Relaxed surfaces of Ba7V4O17 (R-3m)

Miller indices refer to the conventional cell with roughly a = 7.8 Å, c = 28.0 Å. A slab's termination, or an adsorbate's site, needn't be the most stable one. Unless it was free, the lattice is the bulk crystal's, which may come from another functional.

A (01-12) slab (14 Ba, 34 O and 8 V atoms), relaxed in r2SCAN with the first 24 atoms held:
56
Lattice="7.8753 0 0 0 10.5083 0 0 0 28.0449" pbc="T T F"
O 1.362 6.039 11.869
O 6.513 6.039 11.869
Ba 0 10.128 12.165
V 3.938 0.162 12.442
Ba 1.956 3.521 12.785
Ba 5.92 3.521 12.785
V 0 6.309 12.87
O 2.555 9.786 12.903
O 5.32 9.786 12.903
O 3.938 1.708 13.184
O 0 7.857 13.613
O 0 5.018 13.996
O 3.938 7.145 14.049
O 3.938 4.307 14.431
O 0 10.455 14.861
O 1.382 2.378 15.142
O 6.493 2.378 15.142
V 3.938 5.855 15.174
Ba 1.982 8.642 15.26
Ba 5.893 8.642 15.26
V 0 1.493 15.603
Ba 3.938 2.036 15.88
O 2.575 6.124 16.176
O 5.3 6.124 16.176
O 0 7.833 7.955
O 0 0.256 8.059
O 3.938 2.913 8.687
V 0 9.232 8.874
O 2.545 5.36 9.153
O 5.33 5.36 9.153
Ba 1.931 1.377 9.346
Ba 5.944 1.377 9.346
Ba 0 5.838 9.409
V 3.938 4.455 9.46
O 1.356 9.31 9.935
O 6.519 9.31 9.935
O 3.938 0.404 10.752
O 0 2.131 11.07
O 3.938 4.216 11.19
Ba 3.938 7.252 11.297
Ba 0 4.912 16.748
O 0 7.948 16.855
O 3.938 10.033 16.975
O 0 1.251 17.293
O 2.582 2.853 18.11
O 5.294 2.853 18.11
Ba 3.938 6.325 18.636
V 0 7.708 18.584
Ba 2.007 0.278 18.698
Ba 5.869 0.278 18.698
O 1.393 6.803 18.892
O 6.482 6.803 18.892
V 3.938 2.931 19.17
O 0 9.251 19.358
O 3.938 1.399 19.986
O 3.938 4.331 20.09

A (01-12) slab (14 Ba, 34 O and 8 V atoms), relaxed in r2SCAN with the first 24 atoms held:
56
Lattice="7.8753 0 0 0 10.5083 0 0 0 28.5044" pbc="T T F"
O 3.938 2.898 12.016
O 2.555 5.329 12.297
O 5.32 5.329 12.297
V 0 8.806 12.33
Ba 1.956 1.085 12.415
Ba 5.92 1.085 12.415
V 3.938 4.444 12.758
Ba 0 4.987 13.035
O 1.362 9.075 13.331
O 6.513 9.075 13.331
O 3.938 0.314 14.049
O 0 2.303 14.252
Ba 3.938 7.557 14.252
O 3.938 4.293 14.456
O 1.362 6.039 15.173
O 6.513 6.039 15.173
Ba 0 10.128 15.469
V 3.938 0.162 15.746
Ba 1.956 3.521 16.089
Ba 5.92 3.521 16.089
V 0 6.309 16.175
O 2.555 9.786 16.207
O 5.32 9.786 16.207
O 3.938 1.708 16.488
O 0 2.207 7.946
Ba 0 10.273 8.719
O 2.47 9.111 8.973
O 5.406 9.111 8.973
O 3.938 5.105 9.145
Ba 3.938 2.748 9.324
O 0 4.772 9.324
V 0 3.049 9.418
Ba 2.057 6.414 9.847
Ba 5.818 6.414 9.847
V 3.938 9.305 9.878
O 1.391 2.5 10.269
O 6.484 2.5 10.269
O 3.938 0.307 10.695
O 3.938 8.031 11.009
O 0 10.143 11.232
O 0 7.282 11.557
O 0 7.846 17.001
O 0 4.981 17.193
O 3.938 7.3 17.265
O 3.938 4.398 17.745
O 0 10.304 18.211
O 1.484 2.146 18.391
O 6.391 2.146 18.391
V 3.938 6.02 18.439
Ba 1.932 8.612 18.442
Ba 5.943 8.612 18.442
V 0 1.401 18.932
Ba 3.938 2.436 19.184
O 2.575 6.334 19.364
O 5.301 6.334 19.364
O 0 1.181 20.553

A (11-23) slab (21 Ba, 51 O and 12 V atoms), relaxed in r2SCAN with the first 35 atoms held:
84
Lattice="10.5083 0 0 2.951 13.3174 0 0 0 28.867" pbc="T T F"
V 3.113 13.281 12.123
O 9.075 5.78 12.428
O 2.898 8.672 12.45
O 2.303 4.147 12.615
O 6.039 2.513 12.803
O 4.659 12.939 12.781
V 4.444 8.329 13.108
O 9.786 0.977 13.17
Ba 3.521 1.564 13.342
O 5.329 9.768 13.338
O 10.096 12.54 13.548
Ba 10.128 3.585 13.695
Ba 11.593 10.246 13.719
O 7.258 12.363 13.887
O 6.039 4.93 14.061
V 6.309 3.259 14.321
O 10.822 7.733 14.253
Ba 7.557 7.64 14.434
V 8.806 12.02 14.546
O 4.293 7.546 14.614
O 9.075 10.349 14.806
O 7.857 2.916 14.98
Ba 3.521 5.033 15.148
Ba 4.987 11.694 15.172
O 5.018 2.739 15.319
Ba 8.642 0.398 15.525
O 9.786 5.511 15.529
O 2.378 0.984 15.697
V 10.671 6.95 15.759
O 10.455 2.34 16.086
O 9.075 12.766 16.064
O 12.811 11.132 16.252
O 1.708 6.607 16.417
O 6.039 9.499 16.439
V 1.493 1.998 16.744
Ba 8.054 11.388 8.021
O 4.498 0.579 8.192
O 6.317 10.348 9.113
O 9.061 9.108 9.253
O 3.645 3.135 9.379
V 4.527 1.638 9.501
Ba 6.695 8.043 9.785
O 6.111 2.147 9.877
O 10.357 5.32 10.071
O 7.441 5.446 10.135
Ba 1.278 3.077 10.269
O 9.109 11.54 10.526
O 0.233 0.762 10.63
V 9.276 9.827 10.774
O 3.905 0.834 10.904
V 8.896 4.978 10.91
Ba 5.295 4.449 11.15
Ba 7.607 0.647 11.262
O 8.98 3.317 11.292
Ba 6.323 11.505 11.321
O 10.719 9.308 11.511
O 7.954 9.268 11.732
Ba 11.571 6.895 11.779
O 12.671 11.903 11.998
O 5.316 7.285 12.06
Ba 3.513 8.49 16.839
O 9.824 8.006 16.9
O 2.463 3.346 16.986
Ba 8.642 3.771 17.272
O 7.14 6.055 17.289
Ba 10.044 10.683 17.32
Ba 4.627 1.278 17.411
O 7.466 1.432 17.583
O 6.119 11.954 17.635
O 4.407 6.235 17.854
V 6.257 10.292 17.941
O 1.307 1.14 18.215
O 5.786 3.797 18.345
V 5.842 5.518 18.298
Ba 3.37 12.154 18.552
O 7.8 9.859 18.66
O 4.84 9.9 18.817
Ba 8.374 7.504 18.934
V 7.635 0.923 19.189
O 11.352 12.692 19.173
O 6.041 0.978 19.824
O 6.438 5.882 19.895
O 8.382 2.275 19.966
Ba 6.277 3.367 20.755
